Relaxed structures: Pmmn Cu3Al(100) on Pmc21 AlGaN2(010) [wurtzite (10-10)]

2 cells of Cu3Al(100) on 3 of AlGaN2(010), with [010] along [001]; the film is strained by +4.8% and −0.2% in the plane and −1.2% along its normal. The learned potential PET-MAD placed the film on the substrate, for up to three pairs of terminations. DFT then relaxed up to 6 Å on each side of the interface, with the rest of the substrate held and the rest of the film rigid, and the same atoms of each slab alone.

The interface (36 Al, 36 Cu, 24 Ga and 48 N atoms), relaxed in r2SCAN+rVV10:
144
Lattice="0 5.0877 0 -9.4244 0 0 0 0 46.08" pbc="T T F"
N -6.283 1.965 6.937
N -3.141 1.965 6.937
N 0 1.965 6.937
Ga -6.283 0.17 7.15
Ga -3.142 0.17 7.15
Ga 0 0.17 7.15
Al -7.853 2.531 7.699
Al -4.711 2.531 7.699
Al -1.57 2.531 7.699
N -7.853 4.422 7.806
N -4.712 4.422 7.806
N -1.57 4.422 7.806
N -7.854 1.895 9.541
N -4.713 1.895 9.541
N -1.571 1.895 9.541
Al -7.854 0.012 9.625
Al -4.712 0.012 9.625
Al -1.571 0.012 9.625
Ga -6.283 2.53 10.469
Ga -3.142 2.53 10.469
Ga 0 2.53 10.469
N -6.283 4.499 10.45
N -3.142 4.499 10.45
N 0 4.499 10.45
Ga -6.283 0.002 12.308
Ga -3.141 0.002 12.308
Ga 0 0.002 12.308
N -6.283 1.963 12.337
N -3.141 1.963 12.337
N 0 1.963 12.337
Al -7.854 2.544 13.209
Al -4.712 2.544 13.209
Al -1.571 2.544 13.209
N -7.854 4.433 13.247
N -4.712 4.433 13.247
N -1.571 4.433 13.247
Al -7.854 0 15.012
Al -4.712 0 15.012
Al -1.571 0 15.012
N -7.854 1.889 14.974
N -4.712 1.889 14.974
N -1.571 1.889 14.974
Ga -6.283 2.546 15.913
Ga -3.141 2.546 15.913
Ga 0 2.546 15.913
N -6.283 4.507 15.884
N -3.141 4.507 15.884
N 0 4.507 15.884
Ga -6.283 0.002 17.743
Ga -3.141 0.002 17.743
Ga 0 0.002 17.743
N -6.283 1.963 17.772
N -3.141 1.963 17.772
N 0 1.963 17.772
Al -7.854 2.544 18.644
Al -4.712 2.544 18.644
Al -1.571 2.544 18.644
N -7.854 4.433 18.682
N -4.712 4.433 18.682
N -1.571 4.433 18.682
Al -7.854 0 20.447
Al -4.712 0 20.447
Al -1.571 0 20.447
N -7.854 1.889 20.41
N -4.712 1.889 20.41
N -1.571 1.889 20.41
Ga -6.283 2.546 21.348
Ga -3.141 2.546 21.348
Ga 0 2.546 21.348
N -6.283 4.507 21.319
N -3.141 4.507 21.319
N 0 4.507 21.319
N -6.283 1.955 23.196
N -3.134 1.957 23.201
N -0.011 1.956 23.198
Ga -6.285 5.087 23.166
Ga -3.133 5.086 23.183
Ga -0.011 5.085 23.183
Al -7.86 2.539 24.048
Al -4.708 2.541 24.053
Al -1.571 2.54 24.081
N -7.856 4.424 24.097
N -4.714 4.426 24.096
N -1.573 4.431 24.159
N -7.866 1.86 25.796
N -4.7 1.864 25.807
N -1.569 1.876 25.851
Al -7.83 5.063 25.869
Al -4.742 5.065 25.866
Al -1.576 5.071 25.952
Ga -6.288 2.493 26.724
Ga -9.418 2.498 26.806
Ga -3.139 2.502 26.813
N -9.38 4.493 26.795
N -6.285 4.465 26.759
N -3.198 4.498 26.794
Al -8.856 4.789 28.63
Al -3.772 4.784 28.624
Cu -6.31 1.05 28.808
Cu -6.317 3.654 28.821
Cu -1.601 1.093 28.964
Cu -3.949 2.193 29.044
Cu -1.603 3.471 29.028
Cu -8.635 2.186 29.058
Cu -7.265 4.871 30.804
Cu -4.869 0.943 30.904
Al -7.087 2.326 30.915
Cu -4.831 3.58 30.864
Cu -2.489 4.835 30.895
Cu -0.157 0.969 30.976
Cu -0.096 3.555 30.95
Al -2.499 2.282 31.057
Cu -6.319 3.581 32.947
Cu -6.335 1.021 32.953
Cu -1.615 1.005 33.002
Cu -8.688 2.278 32.966
Cu -4.048 2.282 32.979
Cu -1.598 3.572 32.986
Al -8.656 4.819 32.976
Al -3.962 4.821 32.958
Cu -4.821 1.009 35.025
Cu -0.109 1.009 35.025
Al -7.163 2.283 35.027
Al -2.45 2.283 35.027
Cu -4.822 3.556 35.025
Cu -0.109 3.556 35.025
Cu -7.163 4.826 35.022
Cu -2.451 4.826 35.022
Cu -6.309 1.017 37.069
Cu -1.597 1.017 37.069
Cu -8.66 2.282 37.055
Cu -3.948 2.282 37.055
Cu -6.311 3.551 37.069
Cu -1.599 3.551 37.069
Al -8.667 4.827 37.075
Al -3.955 4.827 37.075
Cu -4.825 1.014 39.097
Cu -0.113 1.014 39.097
Cu -4.826 3.551 39.096
Cu -0.114 3.551 39.096
Cu -7.183 4.827 39.106
Cu -2.47 4.827 39.106
Al -7.19 2.284 39.185
Al -2.477 2.284 39.185

The strained slab of Pmmn Cu3Al(100) alone (12 Al and 36 Cu atoms), relaxed in r2SCAN+rVV10:
48
Lattice="0 5.0877 0 -9.4244 0 0 0 0 24" pbc="T T F"
Al -8.663 4.812 6.826
Al -3.95 4.814 6.826
Cu -6.326 1.001 6.907
Cu -1.614 1.002 6.907
Cu -8.681 2.269 6.895
Cu -3.969 2.271 6.895
Cu -6.325 3.537 6.907
Cu -1.613 3.538 6.907
Cu -4.858 0.992 8.925
Cu -0.146 0.99 8.925
Al -7.212 2.271 8.933
Al -2.5 2.27 8.932
Cu -0.146 3.549 8.925
Cu -4.858 3.551 8.925
Cu -7.217 4.815 8.949
Cu -2.505 4.814 8.949
Cu -6.351 1.004 10.973
Cu -1.639 1.004 10.973
Cu -8.735 2.271 10.972
Cu -4.023 2.272 10.972
Cu -6.351 3.539 10.973
Cu -1.639 3.539 10.973
Al -8.715 4.815 10.973
Al -4.002 4.816 10.973
Cu -4.847 0.998 13.023
Cu -0.135 0.998 13.023
Al -7.189 2.272 13.024
Al -2.477 2.272 13.024
Cu -4.848 3.545 13.023
Cu -0.136 3.545 13.023
Cu -7.189 4.815 13.02
Cu -2.477 4.815 13.02
Cu -6.335 1.006 15.067
Cu -1.623 1.006 15.067
Cu -8.687 2.271 15.053
Cu -3.974 2.271 15.053
Cu -6.337 3.539 15.067
Cu -1.625 3.539 15.067
Al -8.693 4.816 15.073
Al -3.981 4.816 15.073
Cu -4.851 1.003 17.095
Cu -0.139 1.003 17.095
Cu -4.852 3.54 17.094
Cu -0.14 3.54 17.094
Cu -7.209 4.816 17.104
Cu -2.497 4.816 17.104
Al -7.216 2.272 17.183
Al -2.504 2.272 17.183
